Relaxed structures: P-3m1 MgCl2(0001) on P63/mmc YSF(0001)

8 cells of MgCl2(0001) on 6 of YSF(0001), with [11-20] along [10-10]; the film is strained by −3.5% and −3.5% in the plane and +3.5% along its normal. The learned potential PET-MAD placed the film on the substrate, for up to three pairs of terminations. DFT then relaxed up to 6 Å on each side of the interface, with the rest of the substrate held and the rest of the film rigid, and the same atoms of each slab alone.

The interface (64 Cl, 36 F, 32 Mg, 36 S and 36 Y atoms), relaxed in r2SCAN+rVV10:
204
Lattice="-6.04 3.4872 0 -6.04 -10.4615 0 0 0 64" pbc="T T F"
F -10.277 -7.993 7.604
F -8.263 -4.506 7.604
F -6.25 -1.019 7.604
F -6.283 -10.318 7.676
F -4.27 -6.831 7.676
F -2.257 -3.344 7.676
Y -10.305 -5.683 7.979
Y -8.291 -2.196 7.979
Y -6.278 1.291 7.979
S -10.078 -5.805 10.489
S -6.013 -5.83 10.548
S -8.064 -2.318 10.489
S -4 -2.343 10.548
S -1.987 1.145 10.548
S -6.051 1.169 10.489
Y -7.998 -7.01 11.922
Y -5.984 -3.523 11.922
Y -3.971 -0.036 11.922
Y -4.08 -6.944 12.005
Y -2.066 -3.457 12.005
Y -0.053 0.03 12.005
S -6.04 -8.137 13.407
S -8.053 -4.65 13.407
S -4.027 -4.65 13.407
S -6.04 -1.162 13.407
S -2.013 -1.162 13.407
S -4.027 2.325 13.407
Y -6.04 -8.137 16.142
F -8.053 -6.974 16.142
F -4.027 -6.974 16.142
F -10.067 -5.812 16.142
F -6.04 -5.812 16.142
Y -8.053 -4.65 16.142
Y -4.027 -4.65 16.142
F -6.04 -3.487 16.142
F -2.013 -3.487 16.142
F -8.053 -2.325 16.142
F -4.027 -2.325 16.142
Y -6.04 -1.162 16.142
Y -2.013 -1.162 16.142
F -4.027 0 16.142
F 0 0 16.142
F -6.04 1.162 16.142
F -2.013 1.162 16.142
Y -4.027 2.325 16.142
S -6.04 -8.137 18.877
S -8.053 -4.65 18.877
S -4.027 -4.65 18.877
S -6.04 -1.162 18.877
S -2.013 -1.162 18.877
S -4.027 2.325 18.877
Y -8.053 -6.974 20.319
Y -4.027 -6.974 20.319
Y -6.04 -3.487 20.319
Y -2.013 -3.487 20.319
Y -4.027 0 20.319
Y 0 0 20.319
S -10.067 -5.812 21.761
S -6.04 -5.812 21.761
S -8.053 -2.325 21.761
S -4.027 -2.325 21.761
S -6.04 1.162 21.761
S -2.013 1.162 21.761
F -6.04 -8.137 24.496
F -8.053 -6.974 24.496
F -4.027 -6.974 24.496
Y -10.067 -5.812 24.496
Y -6.04 -5.812 24.496
F -8.053 -4.65 24.496
F -4.027 -4.65 24.496
F -6.04 -3.487 24.496
F -2.013 -3.487 24.496
Y -8.053 -2.325 24.496
Y -4.027 -2.325 24.496
F -6.04 -1.162 24.496
F -2.013 -1.162 24.496
F -4.027 0 24.496
F 0 0 24.496
Y -6.04 1.162 24.496
Y -2.013 1.162 24.496
F -4.027 2.325 24.496
S -5.992 -5.832 27.228
S -3.951 -2.34 27.204
S -1.958 1.115 27.203
S -6.07 1.185 27.239
S -10.102 -5.745 27.264
S -8.122 -2.317 27.265
Y -8.064 -7.003 28.572
Y -6.013 -3.453 28.573
Y -4.034 0.011 28.582
Y -12.036 -6.983 28.731
Y -8.017 -0.023 28.733
Y -4.079 -6.937 28.823
S -8.004 -4.67 30.038
S -9.991 -8.177 30.108
S -5.959 -1.198 30.111
S -6.164 -8.17 30.184
S -4.053 -4.515 30.187
S -2.074 -1.119 30.193
Y -8.119 -9.231 31.997
Y -4.105 -2.287 32.001
Y -7.462 -4.979 32.592
F -3.633 -0.217 32.646
F -7.917 -7.107 32.742
F -5.841 -3.525 32.747
F -6.685 -9.995 33.14
F -9.098 -4.037 33.138
F -2.708 -3.13 33.134
Cl -7.528 -8.372 35.642
Cl -10.508 -6.623 35.604
Cl -4.502 -6.609 35.624
Cl -7.47 -4.916 35.604
Cl -4.509 -3.144 35.647
Cl -7.499 -1.412 35.598
Cl -1.473 -1.387 35.611
Cl -4.493 0.341 35.625
Mg -5.491 -8.38 37.009
Mg -8.521 -3.109 37.01
Mg -2.458 -3.13 36.99
Mg -5.505 -1.393 37.049
Mg -2.478 0.322 37.044
Mg -5.506 2.095 37.005
Mg -8.543 -6.67 37.067
Mg -5.459 -4.893 37.091
Cl -6.49 -10.111 38.448
Cl -9.504 -4.872 38.422
Cl -6.508 0.35 38.447
Cl -9.543 -8.394 38.468
Cl -6.508 -6.637 38.455
Cl -3.453 -4.872 38.463
Cl -6.522 -3.158 38.45
Cl -3.486 -1.414 38.458
Cl -5.492 -8.373 41.591
Cl -8.512 -6.629 41.591
Cl -5.492 -4.886 41.591
Cl -8.512 -3.142 41.591
Cl -2.472 -3.142 41.591
Cl -5.492 -1.398 41.591
Cl -2.472 0.345 41.591
Cl -5.492 2.089 41.591
Mg -6.499 -10.116 43.005
Mg -9.519 -8.373 43.005
Mg -6.499 -6.629 43.005
Mg -9.519 -4.886 43.005
Mg -3.479 -4.886 43.005
Mg -6.499 -3.142 43.005
Mg -3.479 -1.398 43.005
Mg -6.499 0.345 43.005
Cl -7.506 -8.373 44.419
Cl -10.525 -6.629 44.419
Cl -4.486 -6.629 44.419
Cl -7.506 -4.886 44.419
Cl -4.486 -3.142 44.419
Cl -7.506 -1.398 44.419
Cl -1.466 -1.398 44.419
Cl -4.486 0.345 44.419
Cl -5.492 -8.373 47.641
Cl -8.512 -6.629 47.641
Cl -5.492 -4.886 47.641
Cl -8.512 -3.142 47.641
Cl -2.472 -3.142 47.641
Cl -5.492 -1.398 47.641
Cl -2.472 0.345 47.641
Cl -5.492 2.089 47.641
Mg -6.499 -10.116 49.056
Mg -9.519 -8.373 49.056
Mg -6.499 -6.629 49.056
Mg -9.519 -4.886 49.056
Mg -3.479 -4.886 49.056
Mg -6.499 -3.142 49.056
Mg -3.479 -1.398 49.056
Mg -6.499 0.345 49.056
Cl -7.506 -8.373 50.47
Cl -10.525 -6.629 50.47
Cl -4.486 -6.629 50.47
Cl -7.506 -4.886 50.47
Cl -4.486 -3.142 50.47
Cl -7.506 -1.398 50.47
Cl -1.466 -1.398 50.47
Cl -4.486 0.345 50.47
Cl -5.491 -8.372 53.585
Cl -8.511 -6.629 53.585
Cl -5.491 -4.885 53.585
Cl -8.511 -3.142 53.585
Cl -2.471 -3.142 53.585
Cl -5.491 -1.398 53.585
Cl -2.471 0.346 53.585
Cl -5.491 2.089 53.585
Mg -6.5 -10.118 54.999
Mg -9.52 -8.374 54.999
Mg -6.5 -6.631 54.999
Mg -9.52 -4.887 54.999
Mg -3.481 -4.887 54.999
Mg -6.5 -3.144 54.999
Mg -3.481 -1.4 54.999
Mg -6.5 0.344 54.999
Cl -7.507 -8.377 56.422
Cl -10.527 -6.633 56.422
Cl -4.487 -6.633 56.422
Cl -7.507 -4.889 56.422
Cl -4.487 -3.146 56.422
Cl -7.507 -1.402 56.422
Cl -1.467 -1.402 56.422
Cl -4.487 0.341 56.422

The strained slab of P-3m1 MgCl2(0001) alone (64 Cl and 32 Mg atoms), relaxed in r2SCAN+rVV10:
96
Lattice="-6.04 3.4872 0 -6.04 -10.4615 0 0 0 34.56" pbc="T T F"
Cl -7.488 -8.355 6.872
Cl -10.507 -6.611 6.871
Cl -4.469 -6.611 6.873
Cl -7.488 -4.868 6.873
Cl -4.466 -3.125 6.872
Cl -7.487 -1.381 6.872
Cl -1.448 -1.38 6.872
Cl -4.468 0.363 6.871
Mg -5.475 -8.353 8.295
Mg -8.495 -6.609 8.295
Mg -5.476 -4.865 8.296
Mg -8.495 -3.122 8.295
Mg -2.454 -3.123 8.295
Mg -5.474 -1.379 8.295
Mg -2.456 0.366 8.295
Mg -5.475 2.109 8.294
Cl -6.481 -10.099 9.709
Cl -9.501 -8.354 9.708
Cl -6.481 -6.613 9.708
Cl -9.501 -4.868 9.708
Cl -3.46 -4.868 9.709
Cl -6.48 -3.125 9.708
Cl -3.46 -1.382 9.707
Cl -6.479 0.362 9.708
Cl -5.47 -8.351 12.859
Cl -8.49 -6.607 12.859
Cl -5.47 -4.863 12.859
Cl -8.49 -3.12 12.859
Cl -2.45 -3.12 12.859
Cl -5.47 -1.376 12.859
Cl -2.45 0.367 12.859
Cl -5.47 2.111 12.859
Mg -6.477 -10.094 14.273
Mg -9.497 -8.351 14.273
Mg -6.477 -6.607 14.273
Mg -9.497 -4.863 14.273
Mg -3.457 -4.863 14.273
Mg -6.477 -3.12 14.273
Mg -3.457 -1.376 14.273
Mg -6.477 0.368 14.273
Cl -7.484 -8.351 15.687
Cl -10.504 -6.607 15.687
Cl -4.464 -6.607 15.687
Cl -7.484 -4.863 15.687
Cl -4.464 -3.12 15.687
Cl -7.484 -1.376 15.687
Cl -1.444 -1.376 15.687
Cl -4.464 0.368 15.687
Cl -5.47 -8.351 18.909
Cl -8.49 -6.607 18.909
Cl -5.47 -4.863 18.909
Cl -8.49 -3.12 18.909
Cl -2.45 -3.12 18.909
Cl -5.47 -1.376 18.909
Cl -2.45 0.367 18.909
Cl -5.47 2.111 18.909
Mg -6.477 -10.094 20.323
Mg -9.497 -8.351 20.323
Mg -6.477 -6.607 20.323
Mg -9.497 -4.863 20.323
Mg -3.457 -4.863 20.323
Mg -6.477 -3.12 20.323
Mg -3.457 -1.376 20.323
Mg -6.477 0.368 20.323
Cl -7.484 -8.351 21.737
Cl -10.504 -6.607 21.737
Cl -4.464 -6.607 21.737
Cl -7.484 -4.863 21.737
Cl -4.464 -3.12 21.737
Cl -7.484 -1.376 21.737
Cl -1.444 -1.376 21.737
Cl -4.464 0.368 21.737
Cl -5.469 -8.35 24.852
Cl -8.489 -6.606 24.852
Cl -5.469 -4.863 24.852
Cl -8.489 -3.119 24.852
Cl -2.449 -3.119 24.852
Cl -5.469 -1.376 24.852
Cl -2.449 0.368 24.852
Cl -5.469 2.111 24.852
Mg -6.479 -10.096 26.266
Mg -9.499 -8.352 26.266
Mg -6.479 -6.608 26.266
Mg -9.499 -4.865 26.266
Mg -3.459 -4.865 26.266
Mg -6.479 -3.121 26.266
Mg -3.459 -1.378 26.266
Mg -6.479 0.366 26.266
Cl -7.485 -8.354 27.689
Cl -10.505 -6.611 27.689
Cl -4.465 -6.611 27.689
Cl -7.485 -4.867 27.689
Cl -4.465 -3.124 27.689
Cl -7.485 -1.38 27.689
Cl -1.445 -1.38 27.689
Cl -4.465 0.364 27.689
